Relaxed surfaces of RuCsC3N3 (I-43m)

Miller indices refer to the conventional cell with roughly a = 10.4 Å. A slab's termination, or an adsorbate's site, needn't be the most stable one. Unless it was free, the lattice is the bulk crystal's, which may come from another functional.

A (100) slab (24 C, 8 Cs, 24 N and 8 Ru atoms), relaxed in r2SCAN+rVV10 with the first 32 atoms held:
64
Lattice="10.3829 0 0 0 10.3829 0 0 0 24.8254" pbc="T T F"
C 2.615 2.615 10.183
C 7.768 7.768 10.183
N 7.778 2.605 10.274
N 2.605 7.778 10.274
Cs 0 0 10.813
Cs 5.191 0 10.813
Cs 0 5.191 10.813
Cs 5.191 5.191 10.813
N 2.605 2.605 11.353
C 7.768 2.615 11.444
C 2.615 7.768 11.444
N 7.778 7.778 11.353
N 7.797 0.539 13.418
C 2.577 0.631 13.428
C 0.631 2.577 13.428
Ru 2.568 2.568 13.437
N 4.652 2.605 13.4
C 5.822 2.615 13.39
Ru 7.76 2.623 13.381
N 9.843 2.586 13.418
C 7.768 4.561 13.39
N 2.605 4.652 13.4
N 7.778 5.731 13.4
C 2.615 5.822 13.39
N 0.539 7.797 13.418
Ru 2.623 7.76 13.381
C 4.561 7.768 13.39
N 5.731 7.778 13.4
Ru 7.815 7.815 13.437
C 9.752 7.806 13.428
N 2.586 9.843 13.418
C 7.806 9.752 13.428
N 2.559 0.505 8.285
C 7.79 0.665 8.293
N 0.505 2.559 8.285
Ru 2.577 2.577 8.328
C 4.53 2.592 8.289
N 5.699 2.625 8.323
C 9.718 2.593 8.293
C 2.592 4.53 8.289
N 7.758 4.684 8.323
N 2.625 5.699 8.323
C 7.791 5.853 8.289
C 0.665 7.79 8.293
N 4.684 7.758 8.323
C 5.853 7.791 8.289
Ru 7.806 7.806 8.328
N 9.877 7.824 8.285
C 2.593 9.718 8.293
N 7.824 9.877 8.285
Ru 7.774 2.609 8.35
Ru 2.609 7.774 8.35
C 2.596 2.596 15.404
C 7.787 7.787 15.404
N 7.799 2.584 15.477
N 2.584 7.799 15.477
Cs 5.191 0 15.747
Cs 0 5.191 15.747
Cs 0 0 15.776
Cs 5.191 5.191 15.764
N 2.638 2.638 16.575
C 7.828 2.555 16.647
N 7.744 7.744 16.575
C 2.555 7.828 16.647

A (110) slab (24 C, 8 Cs, 24 N and 8 Ru atoms), relaxed in r2SCAN+rVV10 with the first 32 atoms held:
64
Lattice="8.9919 0 0 -2.9973 8.4776 0 0 0 31.8266" pbc="T T F"
N 3.298 0.836 12.637
N -0.311 3.388 12.637
C 6.359 5.064 12.708
C 2.655 7.683 12.708
Cs 0 0 14.084
Ru 4.544 0 14.084
C 5.652 1.589 14.084
N 6.317 2.552 14.084
Cs 2.997 4.239 14.084
Ru -1.515 4.284 14.084
C -0.386 5.859 14.084
N 0.301 6.806 14.084
N 3.298 0.836 15.532
N -0.311 3.388 15.532
C 6.359 5.064 15.461
C 2.655 7.683 15.461
N 5.683 5.53 16.295
N 3.32 7.201 16.295
C 2.611 1.309 16.352
C 0.364 2.898 16.352
C 0.364 0.515 17.729
Ru 1.483 2.097 17.716
N 5.683 8.037 17.742
Cs 5.995 2.119 17.755
N 2.686 3.798 17.769
C 3.361 4.754 17.782
Ru 4.48 6.336 17.794
Cs 0 6.358 17.755
N 2.686 1.291 19.216
N 0.322 2.963 19.216
C 5.609 5.548 19.158
C 3.361 7.137 19.158
N 6.685 4.893 8.712
N 2.385 7.934 8.712
C 5.785 5.486 9.169
C 3.244 7.283 9.169
Cs 6.017 2.157 10.3
N 2.705 3.825 10.31
C 3.39 4.794 10.333
Cs 0.028 6.392 10.3
Ru 4.485 6.342 10.399
C 0.398 0.563 10.467
Ru 1.538 2.176 10.537
N 5.717 8.084 10.477
C 2.61 1.336 11.83
C 0.39 2.906 11.83
N 5.67 5.537 11.892
N 3.33 7.191 11.892
C 3.363 0.81 20.046
C -0.357 3.44 20.046
N 6.278 5.071 19.991
N 2.688 7.609 19.991
Ru 4.424 0.014 21.347
Ru -1.462 4.176 21.347
C 5.545 1.601 21.395
N 6.221 2.561 21.376
C -0.339 5.762 21.395
N 0.341 6.719 21.376
Cs 0.184 0.261 21.614
Cs 2.712 3.836 21.745
C 3.303 0.71 22.8
C -0.432 3.351 22.8
N 2.621 1.103 23.663
N 0.166 2.839 23.663

A (310) slab (48 C, 16 Cs, 48 N and 16 Ru atoms), relaxed in r2SCAN+rVV10 with the first 74 atoms held:
128
Lattice="10.3829 0 0 -5.1915 16.4168 0 0 0 31.8434" pbc="T T F"
C 5.822 4.913 12.45
Ru 7.76 4.908 12.439
N -0.539 4.931 12.485
C 0.631 4.937 12.498
Ru 2.568 4.942 12.508
N 4.652 4.919 12.462
Cs 0 13.133 12.474
Cs 5.191 13.133 12.474
C 2.615 15.777 12.69
N -2.605 15.758 12.78
C 2.577 6.783 13.113
N 7.797 6.873 13.133
N 2.586 7.896 13.474
C 7.806 7.98 13.512
N 2.605 15.417 13.803
C -2.615 15.379 13.887
Cs 0 1.642 14.115
Cs 5.191 1.642 14.115
Ru -2.568 9.815 14.133
C -0.631 9.826 14.127
N 0.539 9.838 14.121
Ru 2.623 9.885 14.098
C 4.561 9.874 14.103
N 5.731 9.862 14.109
C 2.577 4.322 14.344
N 7.797 4.284 14.427
C 2.615 11.72 14.719
N -2.605 11.804 14.757
N 2.605 12.827 15.098
C -2.615 12.917 15.118
N 2.586 3.942 15.451
C 7.806 3.923 15.541
C -4.561 14.763 15.733
Ru -2.623 14.758 15.722
N 4.652 14.769 15.745
Cs 0 6.567 15.757
Cs 5.191 6.567 15.757
N -0.539 14.781 15.769
C 0.631 14.787 15.781
Ru 2.568 14.793 15.792
C -2.577 9.211 15.974
N 2.586 9.191 16.063
C 7.768 0.217 16.396
N 2.605 0.306 16.416
N 7.778 1.33 16.757
C 2.615 1.413 16.795
N -2.586 8.85 17.087
C 2.577 8.812 17.17
Ru 2.623 3.249 17.416
C -0.631 3.307 17.387
N 0.539 3.295 17.393
C 4.561 3.259 17.411
N 5.731 3.272 17.405
Ru 7.815 3.318 17.381
Cs 0 11.492 17.399
Cs 5.191 11.492 17.399
C 2.577 14.172 17.627
N -2.586 14.134 17.711
N 2.586 5.237 18.04
C 7.806 5.154 18.002
N 7.797 6.261 18.381
C 2.577 6.35 18.401
N 2.586 13.793 18.734
C -2.577 13.773 18.824
Cs 0 0 19.04
Cs 5.191 0 19.04
N -0.539 8.203 19.029
C 0.631 8.196 19.016
Ru 2.568 8.191 19.006
N 4.652 8.214 19.052
C 5.822 8.22 19.064
Ru 7.76 8.226 19.075
C 2.615 2.644 19.257
N 7.778 2.624 19.346
C 2.618 9.482 9.036
N 2.623 8.314 9.099
N -0.496 11.43 9.202
C 0.683 11.433 9.243
Ru 2.604 11.431 9.332
Ru -2.538 11.543 9.304
N 4.706 11.467 9.308
C 5.875 11.495 9.256
N 7.792 6.51 9.751
N 2.626 13.459 9.82
C -2.624 13.319 9.905
C 2.591 14.553 10.236
N -2.66 14.421 10.298
C 7.773 5.766 10.654
Cs -0.026 8.06 10.922
Cs 5.228 8.075 10.944
N -4.7 16.381 10.935
C -0.68 16.406 10.905
N 0.49 16.406 10.908
Ru 2.565 16.384 10.937
C 4.514 16.404 10.902
Ru -2.627 16.392 10.962
C -2.6 10.894 11.055
N 2.57 10.983 11.196
C 2.578 1.849 11.503
N 7.718 1.947 11.496
N 2.591 2.976 11.822
C 7.743 3.076 11.807
N -2.609 10.515 12.163
C 2.599 10.533 12.275
C -2.599 10.043 19.707
N 2.61 10.151 19.664
C 2.601 11.27 20.009
N -2.56 11.146 20.108
C 7.726 2.16 20.421
N 2.655 2.487 20.418
Cs 5.147 4.851 20.444
Cs 0.08 4.813 20.453
N 5.69 12.981 20.643
Ru -2.619 13.162 20.58
N 0.497 13.194 20.649
Ru 2.572 12.995 20.66
C 4.517 12.998 20.681
C -0.678 13.223 20.652
C 7.771 7.598 20.944
N 2.599 7.51 20.994
C -2.866 15.018 21.182
N -3.173 16.099 21.497
C 2.608 7.056 22.074
N 7.788 7.258 22.066
Cs 0.114 9.635 22.057
Cs 4.996 9.65 22.089
C 2.525 12.12 22.43
N 2.501 11.39 23.344

A (411) slab (60 C, 20 Cs, 60 N and 20 Ru atoms), relaxed in r2SCAN+rVV10 with the first 64 atoms held:
160
Lattice="14.6837 0 0 -7.3418 15.5744 0 0 0 29.853" pbc="T T F"
N -1.447 7.437 12.848
N 1.447 7.437 12.848
C 5.966 7.373 12.855
C 8.718 7.373 12.855
N 0 13.652 12.874
N 7.342 13.677 12.883
N 3.658 1.91 13.085
N 11.026 1.91 13.085
N 5.132 8.15 13.12
N 9.552 8.15 13.12
C -2.268 8.227 13.117
C 2.268 8.227 13.117
Cs 0 1.73 13.593
Cs 7.342 1.73 13.593
Ru -3.632 9.527 13.567
Ru 3.632 9.527 13.567
C -2.268 10.821 14.034
C 2.268 10.821 14.034
N 5.132 10.879 14.084
N 9.552 10.879 14.084
C 3.644 1.52 14.188
C 11.04 1.52 14.188
C 0 5.376 14.213
C 7.342 5.427 14.231
N -1.447 11.605 14.321
N 1.447 11.605 14.321
C 5.966 11.65 14.367
C 8.718 11.65 14.367
Cs 3.671 5.191 14.817
Cs 11.013 5.191 14.817
Ru 7.342 12.933 14.83
Ru 0 13.006 14.856
N 0 4.999 15.321
N 7.342 5.024 15.33
C -1.376 14.295 15.302
C 1.376 14.295 15.302
N -5.894 14.359 15.295
N 5.894 14.359 15.295
N -3.684 8.832 15.532
N 3.684 8.832 15.532
C -5.074 15.149 15.564
N -2.21 15.072 15.567
N 2.21 15.072 15.567
C 5.074 15.149 15.564
Ru 3.632 0.874 16.014
Ru 11.052 0.874 16.014
Cs 0 8.652 16.04
Cs 7.342 8.652 16.04
C 2.268 2.169 16.481
N 5.132 2.227 16.532
N 9.552 2.227 16.532
C 12.416 2.169 16.481
C -3.698 8.442 16.635
C 3.698 8.442 16.635
C 0 12.349 16.678
C 7.342 12.298 16.661
N 1.447 2.952 16.768
C 5.966 2.997 16.814
C 8.718 2.997 16.814
N 13.236 2.952 16.768
Ru 7.342 4.28 17.277
Ru 0 4.354 17.303
Cs -3.671 12.113 17.264
Cs 3.671 12.113 17.264
N 3.394 4.119 8.373
N 11.29 4.119 8.373
Cs 0 3.889 8.924
Cs 7.342 3.569 9.037
C 3.54 3.477 9.342
C 11.144 3.477 9.342
C 7.342 7.032 9.271
C 0 7.317 9.374
N -2.267 12.629 9.63
N 2.267 12.629 9.63
C -1.405 13.417 9.706
C 1.405 13.417 9.706
Ru 7.342 14.776 10.029
Cs 3.656 6.977 10.1
Cs 11.028 6.977 10.1
Ru 0 14.74 10.055
N 5.904 0.626 10.334
N 8.779 0.626 10.334
C 1.368 0.448 10.401
C 13.315 0.448 10.401
N 7.342 6.711 10.398
N 0 6.83 10.439
C 5.042 1.375 10.591
C 9.642 1.375 10.591
N -4.2 10.219 10.577
N 4.2 10.219 10.577
N 2.175 1.254 10.671
N 12.509 1.254 10.671
Cs 0 10.523 11.04
Ru 3.656 2.627 11.12
Ru 11.027 2.627 11.12
Cs 7.342 10.074 11.285
C 5.032 3.912 11.602
C 9.652 3.912 11.602
N 2.179 3.939 11.721
N 12.504 3.939 11.721
C -3.845 10.06 11.682
C 3.845 10.06 11.682
C 0 14.116 11.793
C 7.342 14.063 11.774
N 5.875 4.675 11.883
N 8.809 4.675 11.883
C -1.365 4.745 11.955
C 1.365 4.745 11.955
Ru 0 6.034 12.383
Ru 7.342 6.082 12.398
Cs -3.446 13.661 12.415
Cs 3.446 13.661 12.415
N 5.86 5.717 17.72
N 8.823 5.717 17.72
C -1.354 5.632 17.792
C 1.354 5.632 17.792
N 0 11.918 17.767
N 7.342 11.939 17.774
N 3.671 0.171 17.993
N 11.012 0.171 17.993
C 5.032 6.499 17.989
C 9.652 6.499 17.989
N -2.18 6.421 18.061
N 2.18 6.421 18.061
Cs 0 0.089 18.227
Ru -3.645 7.829 18.393
Ru 3.645 7.829 18.393
C 5.035 9.09 18.844
C 9.649 9.09 18.844
N -2.171 9.195 18.919
N 2.171 9.195 18.919
C 0 3.479 19.08
C 7.342 3.699 19.147
N 5.903 9.843 19.064
N 8.781 9.843 19.064
C -3.7 15.325 19.087
C 3.7 15.325 19.087
Cs 7.342 0.365 19.229
C -1.363 9.995 19.202
C 1.363 9.995 19.202
Cs 3.875 3.52 19.568
Cs 10.808 3.52 19.568
Ru 7.342 11.219 19.558
Ru 0 11.326 19.601
N 0 2.768 20.011
C 5.98 12.46 20.103
C 8.703 12.46 20.103
N -1.441 12.742 20.103
N 1.441 12.742 20.103
N 7.342 3.36 20.266
N -5.146 13.231 20.396
N 5.146 13.231 20.396
C -2.289 13.492 20.406
C 2.289 13.492 20.406
Ru -3.733 14.614 20.812
Ru 3.733 14.614 20.812
C 4.65 0.585 21.435
C 10.034 0.585 21.435
N 5.07 1.623 21.772
N 9.614 1.623 21.772
